Relaxed point defects in ZnBeS2 (I-42d)

Each is one defect in a periodic cell, named by the atoms that it adds and removes. Nearby atoms may have rearranged, and its site needn't be the most stable one. Unless it was free, the lattice is the bulk crystal's, which may come from another functional.

P in place of one S atom (Be12PS23Zn12, charge +1, atomic moments summing to 1.3 μB), loosely relaxed in r2SCAN:
48
Lattice="2.5759 -7.7277 -5.0636 2.5759 7.7277 -5.0636 7.7277 -2.5759 5.0636" pbc="T T T"
Zn 5.153 -2.578 -7.606
Zn 5.063 2.594 -7.583
Be 7.784 -0.096 -7.513
S 3.867 -4.029 -6.327
S 6.426 -1.122 -6.326
S 3.858 1.095 -6.334
Be 5.238 -5.083 -5.076
Zn 7.759 -2.569 -5.061
Be 10.309 -0.002 -5.058
Zn 7.726 2.575 -5.063
Be 5.127 5.139 -5.08
Zn 12.811 -2.597 -5.008
Be 5.15 0 -5.049
P 4.069 -6.433 -3.871
S 11.379 -3.893 -3.788
S 6.302 -3.817 -3.794
S 4.029 -1.283 -3.797
S 9.196 -1.274 -3.804
S 6.271 1.291 -3.805
S 4.034 3.865 -3.807
Be 5.161 2.582 -2.552
Zn 7.734 -5.146 -2.545
Be 5.156 -2.558 -2.539
Be 10.283 -2.585 -2.533
Zn 2.575 0.011 -2.539
Zn 7.725 0.001 -2.537
Be 10.285 2.598 -2.51
Zn 7.731 5.142 -2.53
S 9.012 -8.834 -1.271
S 6.438 -6.608 -1.281
S 3.862 -3.712 -1.304
S 9.003 -3.686 -1.27
S 6.438 -1.456 -1.264
S 3.875 1.472 -1.281
S 9.014 1.461 -1.274
S 6.439 3.696 -1.274
S 1.28 -1.434 -1.247
Zn 10.31 -5.133 -0.017
Be 7.726 -2.568 -0.005
Zn 5.16 0.013 -0.019
Zn 10.3 0.006 -0.003
Be 7.714 2.551 -0.007
S 8.835 -6.412 1.244
S 3.68 -1.281 1.235
S 6.609 -3.858 1.253
S 8.849 -1.284 1.259
S 6.605 1.279 1.268
Be 7.744 -0.004 2.529

P in place of one S atom (Be12PS23Zn12, charge +3), loosely relaxed in r2SCAN:
48
Lattice="2.5759 -7.7277 -5.0636 2.5759 7.7277 -5.0636 7.7277 -2.5759 5.0636" pbc="T T T"
P 5.796 0.677 -7.875
Zn 5.02 -2.685 -7.737
Be 8.1 -0.17 -7.278
S 6.33 -1.005 -6.569
S 4.003 0.991 -6.62
S 3.828 -4.062 -6.327
Be 5.418 -4.859 -5.396
Zn 12.753 -2.694 -4.954
Be 5.139 0.007 -5.023
Zn 7.952 -2.871 -4.852
S 11.233 -4.033 -3.872
S 6.263 1.295 -3.874
S 6.225 -3.902 -3.793
S 4.03 -1.263 -3.828
S 9.177 -1.285 -3.839
S 4.038 3.857 -3.85
Be 10.202 -2.697 -2.652
Zn 7.773 -5.203 -2.551
Be 5.163 -2.494 -2.55
Zn 7.687 -0.016 -2.592
Be 5.134 2.534 -2.606
Zn 2.548 -0.001 -2.543
Zn 2.486 -4.701 -2.281
S 8.986 1.459 -1.377
S 6.421 3.651 -1.364
S 8.996 -3.69 -1.293
S 6.445 -1.434 -1.298
S 3.873 1.443 -1.311
S 9.075 -8.867 -1.203
S 6.536 -6.566 -1.155
S 3.959 -3.54 -1.156
S 1.271 -1.399 -1.207
Be 7.632 2.449 -0.098
Be 7.815 -7.747 0.033
Zn 10.31 -5.105 -0.029
Be 7.712 -2.565 -0.05
Be 2.556 -2.487 0.042
Zn 5.158 -0.011 -0.019
Zn 5.188 -5.109 0.051
Zn 10.113 0.208 0.104
S 8.868 -1.307 1.212
S 8.864 -6.377 1.268
S 6.634 -3.809 1.27
S 3.687 -1.215 1.302
S 6.589 1.212 1.252
Be 7.725 -5.071 2.541
Be 7.725 -0.068 2.507
Zn 5.199 -2.552 2.559

P in place of one S atom (Be12PS23Zn12, atomic moments summing to 0.6 μB), relaxed in r2SCAN:
48
Lattice="2.5759 -7.7277 -5.0636 2.5759 7.7277 -5.0636 7.7277 -2.5759 5.0636" pbc="T T T"
Zn 5.15 -2.559 -7.611
Zn 5.116 2.528 -7.556
Be 7.729 0.023 -7.489
S 3.866 -4.02 -6.352
S 6.436 -1.127 -6.305
S 3.847 1.078 -6.309
Be 5.178 -5.141 -5.101
Zn 7.74 -2.577 -5.056
Be 5.15 -0.019 -5.046
P 4.1 -6.472 -3.848
S 6.284 -3.854 -3.801
S 11.4 -3.87 -3.813
S 4.027 -1.298 -3.793
S 9.195 -1.286 -3.794
S 6.273 1.288 -3.806
S 4.036 3.875 -3.816
Be 5.157 2.583 -2.559
Zn 7.727 -5.152 -2.537
Be 5.156 -2.582 -2.543
Be 10.293 -2.595 -2.539
Zn 2.573 0.004 -2.535
Zn 7.727 -0.002 -2.534
S 8.989 -8.827 -1.305
S 3.861 -3.702 -1.283
S 9.009 -3.692 -1.265
S 6.434 -1.463 -1.266
S 1.269 -1.442 -1.265
S 3.883 1.473 -1.305
S 9.015 1.463 -1.276
S 6.436 3.701 -1.284
S 6.472 -6.604 -1.224
Zn 10.276 -10.244 0.028
Be 7.745 -7.734 0.011
Zn 10.307 -5.155 -0.012
Zn 5.155 -5.149 -0.002
Be 2.554 -2.567 -0.018
Be 7.727 -2.574 -0.005
Zn 5.151 0.015 -0.019
Zn 10.3 0.005 -0.004
Be 7.72 2.578 -0.013
S 3.656 -1.245 1.247
S 8.864 -6.447 1.273
S 6.612 -3.859 1.26
S 8.842 -1.283 1.26
S 6.605 1.296 1.25
Be 7.733 -5.147 2.539
Zn 5.14 -2.566 2.516
Be 7.724 0.011 2.52

P in place of one S atom (Be12PS23Zn12, charge +2, atomic moments summing to 0.6 μB), relaxed in r2SCAN:
48
Lattice="2.5759 -7.7277 -5.0636 2.5759 7.7277 -5.0636 7.7277 -2.5759 5.0636" pbc="T T T"
Zn 5.173 -2.555 -7.648
Be 7.832 0.03 -7.404
Zn 5.119 2.638 -7.415
S 3.807 -3.984 -6.469
S 6.425 -1.098 -6.332
S 3.876 1.074 -6.313
Be 5.1 -5.19 -5.482
Zn 8.001 -2.346 -5.306
Be 5.154 -0.013 -5.017
Be 10.365 -0.003 -4.955
Zn 7.742 2.582 -4.978
Be 5.11 5.206 -4.982
S 11.416 -3.85 -3.807
S 4.049 -1.357 -3.821
S 6.276 1.271 -3.792
S 4.025 3.876 -3.806
S 9.206 -1.279 -3.737
P 4.443 -5.99 -3.627
S 5.844 -4.356 -3.636
Zn 2.564 -0.021 -2.639
Be 5.156 2.581 -2.599
Zn 7.774 -5.265 -2.479
Be 10.303 -2.597 -2.519
Zn 7.701 0.004 -2.492
Be 10.319 2.581 -2.509
Be 5.02 -2.611 -2.447
S 3.892 1.416 -1.411
S 9.018 -8.781 -1.279
S 8.991 -3.714 -1.308
S 6.416 -1.526 -1.313
S 1.319 -1.426 -1.262
S 9.024 1.47 -1.273
S 6.443 3.688 -1.296
S 6.507 -6.624 -1.108
S 3.832 -3.649 -1.11
Zn 10.086 5.004 -0.249
Zn 5.137 -0.023 -0.076
Zn 10.296 -5.154 -0.031
Be 7.714 -2.599 -0.033
Zn 10.305 0.006 -0.013
Be 7.732 2.566 -0.015
S 8.83 -1.297 1.203
S 6.577 1.276 1.187
S 8.912 -6.437 1.312
S 6.635 -3.845 1.291
S 3.656 -1.184 1.294
Be 7.715 0.004 2.429
Zn 5.159 -2.535 2.499

P in place of one S atom (Be32PS63Zn32, charge -1), relaxed in r2SCAN:
128
Lattice="0 -10.3036 -10.1271 -10.3036 0 -10.1271 10.3036 0 -10.1271" pbc="T T T"
S -1.296 -9.191 -26.578
S -4.035 -9.013 -24.059
S 1.11 -9.014 -24.054
S -1.112 -6.441 -24.054
Zn -7.738 -10.301 -22.756
Zn 2.574 -10.301 -22.801
Be -5.148 -7.734 -22.793
Be -0.001 -7.729 -22.787
S -6.423 -8.829 -21.543
S -1.293 -8.844 -21.521
S 3.86 -8.842 -21.52
S -3.86 -6.612 -21.525
S 1.288 -6.611 -21.521
S -1.292 -3.692 -21.519
Zn -5.184 -10.3 -20.256
Zn 5.158 -10.301 -20.256
Be -2.582 -7.729 -20.252
Be 2.575 -7.725 -20.253
Zn 0.001 -5.144 -20.253
Zn -10.243 -10.252 -20.2
Be -7.736 -7.736 -20.248
Be -2.575 -2.573 -20.245
P -8.793 -9.021 -18.994
S -3.697 -9.018 -18.991
S 1.46 -9.018 -18.99
S 6.616 -9.017 -18.989
S -6.6 -6.414 -18.989
S -1.465 -6.437 -18.988
S 3.689 -6.435 -18.989
S -3.689 -3.867 -18.989
S 1.461 -3.862 -18.985
S -1.477 -1.288 -19.001
Zn -10.239 -7.786 -17.79
Be -7.737 -10.294 -17.725
Be -2.585 -10.302 -17.722
Zn -5.18 -7.734 -17.726
Zn -0.004 -7.727 -17.726
Zn 5.158 -7.727 -17.729
Be -7.731 -5.159 -17.714
Be -2.58 -5.15 -17.717
Be 2.572 -5.149 -17.72
Zn -5.149 -2.581 -17.721
Zn -0.003 -2.542 -17.733
Be -2.564 -0.004 -17.719
S -1.289 -9.188 -16.457
S 3.865 -9.19 -16.459
S -3.869 -6.266 -16.457
S 1.28 -6.265 -16.455
S 6.437 -6.262 -16.459
S -6.438 -4.033 -16.452
S -1.285 -4.033 -16.463
S 3.867 -4.04 -16.456
S -3.869 -1.116 -16.454
S -6.421 -9.2 -16.434
S -9.027 -6.249 -16.448
S 1.288 -1.129 -16.434
Be -5.147 -10.297 -15.183
Be -0.001 -10.302 -15.186
Zn -7.739 -7.728 -15.227
Zn -2.586 -7.727 -15.192
Zn 2.571 -7.731 -15.191
Zn 7.737 -7.735 -15.211
Be -10.294 -5.152 -15.192
Be -5.152 -5.152 -15.187
Be 5.151 -5.153 -15.193
Be -0.009 -5.147 -15.189
Zn -7.727 -2.576 -15.188
Zn -2.574 -2.575 -15.197
Zn 2.57 -2.577 -15.193
Be -5.153 -0.003 -15.187
Be -0.009 -0.001 -15.199
S -4.037 -9.014 -13.917
S 1.11 -9.013 -13.922
S -6.269 -6.444 -13.93
S -1.12 -6.44 -13.93
S 4.042 -6.442 -13.934
S -9.192 -3.863 -13.925
S -4.036 -3.861 -13.924
S 1.109 -3.864 -13.923
S 6.264 -3.862 -13.925
S -6.269 -1.286 -13.921
S -1.119 -1.292 -13.92
S 4.043 -1.291 -13.922
Zn -2.564 -10.297 -12.655
Be -5.154 -7.723 -12.659
Zn -7.725 -5.151 -12.67
Zn -2.575 -5.152 -12.66
Zn 2.57 -5.156 -12.664
Zn 7.731 -5.154 -12.664
Be -10.296 -2.579 -12.655
Be -5.154 -2.575 -12.657
Be -0.007 -2.58 -12.657
Be 5.153 -2.572 -12.655
Zn -2.585 -0.004 -12.665
Be -0.01 -7.728 -12.647
S -1.301 -8.843 -11.401
S -3.864 -6.612 -11.395
S 1.29 -6.602 -11.414
S -6.442 -3.694 -11.396
S -1.288 -3.695 -11.388
S 3.862 -3.685 -11.399
S -9.025 -1.48 -11.407
S -3.867 -1.461 -11.391
S 1.288 -1.461 -11.397
S 6.442 -1.462 -11.393
Be -2.562 -7.724 -10.126
Zn -0.003 -5.185 -10.121
Zn 5.149 -5.15 -10.126
Zn -5.148 -5.148 -10.137
Be -7.734 -2.567 -10.133
Be -2.579 -2.579 -10.129
Be 2.573 -2.578 -10.126
Zn -0.005 -0.004 -10.134
S -3.686 -3.869 -8.864
S 1.462 -3.867 -8.864
S -6.605 -1.308 -8.858
S -1.466 -1.286 -8.861
S 3.69 -1.288 -8.861
S -1.473 -6.437 -8.847
Be -2.572 -5.156 -7.601
Zn -5.152 -2.579 -7.615
Zn -0.001 -2.585 -7.605
Be 2.574 -0.003 -7.593
S -1.286 -4.038 -6.33
S -3.865 -1.117 -6.327
S 1.282 -1.117 -6.33
Zn -2.573 -2.576 -5.07
S -1.11 -1.294 -3.799
